Relaxed structures: Fm-3m Co2MnGe(111) on P63/mmc Ho(0001)

3 cells of Co2MnGe(111) on 4 of Ho(0001), with [11-2] along [11-20]; the film is strained by +3.5% and +3.5% in the plane and −3.9% along its normal. The learned potential PET-MAD placed the film on the substrate, for up to three pairs of terminations. DFT then relaxed up to 6 Å on each side of the interface, with the rest of the substrate held and the rest of the film rigid, and the same atoms of each slab alone.

The strained slab of Fm-3m Co2MnGe(111) alone (24 Co, 12 Ge and 12 Mn atoms), relaxed in r2SCAN+rVV10:
48
Lattice="7.1894 0 0 -3.5947 6.2262 0 0 0 25.6" pbc="T T F"
Co 1.098 2.025 6.872
Co 4.692 4.101 6.872
Co 1.098 6.176 6.872
Mn 3.494 2.026 7.607
Mn -0.101 4.101 7.607
Mn 3.494 6.176 7.607
Co 5.891 2.026 8.239
Co 2.296 4.101 8.239
Co -1.299 6.176 8.239
Ge 1.098 2.025 9.193
Ge 4.692 4.101 9.193
Ge 1.098 6.176 9.193
Co 3.494 2.024 10.008
Co -0.101 4.1 10.008
Co 3.494 6.175 10.008
Mn 5.89 2.024 10.74
Mn 2.295 4.1 10.74
Mn -1.299 6.175 10.74
Co 1.097 2.024 11.566
Co 4.692 4.1 11.566
Co 1.097 6.175 11.566
Ge 3.491 2.021 12.407
Ge -0.103 4.096 12.407
Ge 3.491 6.172 12.407
Co 5.888 2.021 13.193
Co 2.293 4.096 13.193
Co -1.301 6.172 13.193
Mn 1.095 2.021 13.98
Mn 4.69 4.096 13.98
Mn 1.095 6.172 13.98
Co 3.491 2.021 14.766
Co -0.103 4.096 14.766
Co 3.491 6.172 14.766
Ge 5.888 2.021 15.552
Ge 2.293 4.096 15.552
Ge -1.301 6.172 15.552
Co 1.095 2.021 16.339
Co 4.69 4.096 16.339
Co 1.095 6.172 16.339
Mn 3.491 2.021 17.125
Mn -0.103 4.096 17.125
Mn 3.491 6.172 17.125
Co 5.888 2.021 17.912
Co 2.293 4.096 17.912
Co -1.301 6.172 17.912
Ge 1.095 2.021 18.698
Ge 4.69 4.096 18.698
Ge 1.095 6.172 18.698

The strained slab of Fm-3m Co2MnGe(111) alone (24 Co, 12 Ge and 12 Mn atoms), relaxed in r2SCAN+rVV10:
48
Lattice="7.1894 0 0 -3.5947 6.2262 0 0 0 25.6" pbc="T T F"
Ge 2.396 1.993 6.863
Ge -1.199 4.069 6.863
Ge 2.396 6.144 6.863
Co 4.792 1.994 7.534
Co 1.198 4.069 7.534
Co -2.397 6.145 7.534
Mn -0.001 1.994 8.271
Mn 3.594 4.069 8.271
Mn -0.001 6.145 8.271
Co 2.395 1.993 9.209
Co -1.2 4.068 9.209
Co 2.395 6.143 9.209
Ge 4.79 1.991 9.968
Ge 1.196 4.066 9.968
Ge -2.399 6.142 9.968
Co -0.003 1.991 10.773
Co 3.592 4.066 10.773
Co -0.003 6.142 10.773
Mn 2.393 1.99 11.593
Mn -1.201 4.065 11.593
Mn 2.393 6.141 11.593
Co 4.789 1.989 12.407
Co 1.194 4.064 12.407
Co -2.4 6.139 12.407
Ge -0.004 1.989 13.193
Ge 3.591 4.064 13.193
Ge -0.004 6.139 13.193
Co 2.393 1.989 13.98
Co -1.202 4.064 13.98
Co 2.393 6.139 13.98
Mn 4.789 1.989 14.766
Mn 1.194 4.064 14.766
Mn -2.4 6.139 14.766
Co -0.004 1.989 15.552
Co 3.591 4.064 15.552
Co -0.004 6.139 15.552
Ge 2.393 1.989 16.339
Ge -1.202 4.064 16.339
Ge 2.393 6.139 16.339
Co 4.789 1.989 17.125
Co 1.194 4.064 17.125
Co -2.4 6.139 17.125
Mn -0.004 1.989 17.912
Mn 3.591 4.064 17.912
Mn -0.004 6.139 17.912
Co 2.393 1.989 18.698
Co -1.202 4.064 18.698
Co 2.393 6.139 18.698
